Relaxed crystal structures

Cs2SrP2O6 (R-3m), relaxed in r2SCAN:
{"group": "R-3m", "cell": {"a": 6.184, "c": 17.592}, "sites": [["Cs", "6c", 0, 0, 0.2292], ["Sr", "3a", 0, 0, 0], ["P", "6c", 0, 0, 0.4373], ["O", "18h", 0.1375, 0.8625, 0.5877]]}

Sr2LaCu2O7 (I4/mmm), relaxed in r2SCAN:
{"group": "I4/mmm", "cell": {"a": 3.837, "c": 20.01}, "sites": [["La", "2b", 0, 0, 0.5], ["Sr", "4e", 0, 0, 0.3179], ["Cu", "4e", 0, 0, 0.0978], ["O", "2a", 0, 0, 0], ["O", "8g", 0, 0.5, 0.0915], ["O", "4e", 0, 0, 0.1941]]}

Sr3LaCu2O8 (Amm2), relaxed in r2SCAN:
{"group": "Amm2", "cell": {"a": 5.446, "b": 5.45, "c": 12.276}, "sites": [["La", "2a", 0, 0, 0.36], ["Sr", "2a", 0, 0, 0.64], ["Sr", "2b", 0.5, 0, 0.8568], ["Sr", "2b", 0.5, 0, 0.1362], ["Cu", "2a", 0, 0, -0.0001], ["Cu", "2b", 0.5, 0, 0.4993], ["O", "8f", 0.2457, 0.2535, 0.9958], ["O", "2a", 0, 0, 0.1644], ["O", "2a", 0, 0, 0.8402], ["O", "2b", 0.5, 0, 0.6559], ["O", "2b", 0.5, 0, 0.3392]]}

Sr4AlTi3O12 (Im-3m), relaxed in r2SCAN:
{"group": "Im-3m", "cell": {"a": 7.764}, "sites": [["Sr", "8c", 0.25, 0.25, 0.25], ["Al", "2a", 0, 0, 0], ["Ti", "6b", 0, 0.5, 0.5], ["O", "12e", 0.248, 0, 0], ["O", "12d", 0.25, 0, 0.5]]}

NaSr3Ti4O12 (Im-3m), relaxed in r2SCAN:
{"group": "Im-3m", "cell": {"a": 7.793}, "sites": [["Na", "2a", 0, 0, 0], ["Sr", "6b", 0, 0.5, 0.5], ["Ti", "8c", 0.25, 0.25, 0.25], ["O", "24h", 0, 0.2523, 0.2523]]}

Sr2NdCu2O7 (I4/mmm), relaxed in r2SCAN:
{"group": "I4/mmm", "cell": {"a": 3.815, "c": 19.934}, "sites": [["Nd", "2b", 0, 0, 0.5], ["Sr", "4e", 0, 0, 0.3183], ["Cu", "4e", 0, 0, 0.0971], ["O", "2a", 0, 0, 0], ["O", "8g", 0, 0.5, 0.0895], ["O", "4e", 0, 0, 0.1939]]}

Sr2La2Cu2CoO10 (I4/mmm), relaxed in r2SCAN:
{"group": "I4/mmm", "cell": {"a": 3.836, "c": 27.629}, "sites": [["La", "4e", 0, 0, 0.4298], ["Sr", "4e", 0, 0, 0.299], ["Co", "2a", 0, 0, 0], ["Cu", "4e", 0, 0, 0.1396], ["O", "4c", 0, 0.5, 0], ["O", "4e", 0, 0, 0.0679], ["O", "8g", 0, 0.5, 0.1343], ["O", "4e", 0, 0, 0.2096]]}

Sr4NiFe3O12 (Im-3m), relaxed in r2SCAN:
{"group": "Im-3m", "cell": {"a": 7.618}, "sites": [["Sr", "8c", 0.25, 0.25, 0.25], ["Ni", "2a", 0, 0, 0], ["Fe", "6b", 0, 0.5, 0.5], ["O", "12e", 0.2562, 0, 0], ["O", "12d", 0.25, 0, 0.5]]}

Sr8CuCoFe6O24 (Pm-3m), relaxed in r2SCAN:
{"group": "Pm-3m", "cell": {"a": 7.641}, "sites": [["Sr", "8g", 0.2482, 0.2482, 0.2482], ["Cu", "1a", 0, 0, 0], ["Co", "1b", 0.5, 0.5, 0.5], ["Fe", "3d", 0.5, 0, 0], ["Fe", "3c", 0, 0.5, 0.5], ["O", "6e", 0.2607, 0, 0], ["O", "6f", 0.2458, 0.5, 0.5], ["O", "12h", 0.2521, 0.5, 0]]}

Sr4CuFeO8 (Cmmm), relaxed in r2SCAN:
{"group": "Cmmm", "cell": {"a": 5.415, "b": 12.351, "c": 5.418}, "sites": [["Fe", "2a", 0, 0, 0], ["Cu", "2c", 0.5, 0, 0.5], ["Sr", "4i", 0, 0.358, 0], ["Sr", "4j", 0, 0.1423, 0.5], ["O", "8o", 0.2431, 0, 0.2424], ["O", "4i", 0, 0.1545, 0], ["O", "4j", 0, 0.3425, 0.5]]}

Sr8NiFe6RhO24 (Pm-3m), relaxed in r2SCAN:
{"group": "Pm-3m", "cell": {"a": 7.671}, "sites": [["Sr", "8g", 0.246, 0.246, 0.246], ["Ni", "1a", 0, 0, 0], ["Rh", "1b", 0.5, 0.5, 0.5], ["Fe", "3d", 0.5, 0, 0], ["Fe", "3c", 0, 0.5, 0.5], ["O", "6e", 0.2596, 0, 0], ["O", "6f", 0.2454, 0.5, 0.5], ["O", "12h", 0.2502, 0.5, 0]]}

Sr8NiFe6RhO24 (P4/mmm), relaxed in r2SCAN:
{"group": "P4/mmm", "cell": {"a": 7.705, "c": 7.64}, "sites": [["Sr", "8r", 0.2518, 0.2518, 0.2474], ["Ni", "1a", 0, 0, 0], ["Rh", "1b", 0, 0, 0.5], ["Fe", "1c", 0.5, 0.5, 0], ["Fe", "1d", 0.5, 0.5, 0.5], ["Fe", "2f", 0, 0.5, 0], ["Fe", "2e", 0, 0.5, 0.5], ["O", "2g", 0, 0, 0.2531], ["O", "2h", 0.5, 0.5, 0.2466], ["O", "4i", 0, 0.5, 0.253], ["O", "4l", 0.2619, 0, 0], ["O", "4m", 0.2563, 0, 0.5], ["O", "4n", 0.2496, 0.5, 0], ["O", "4o", 0.2567, 0.5, 0.5]]}
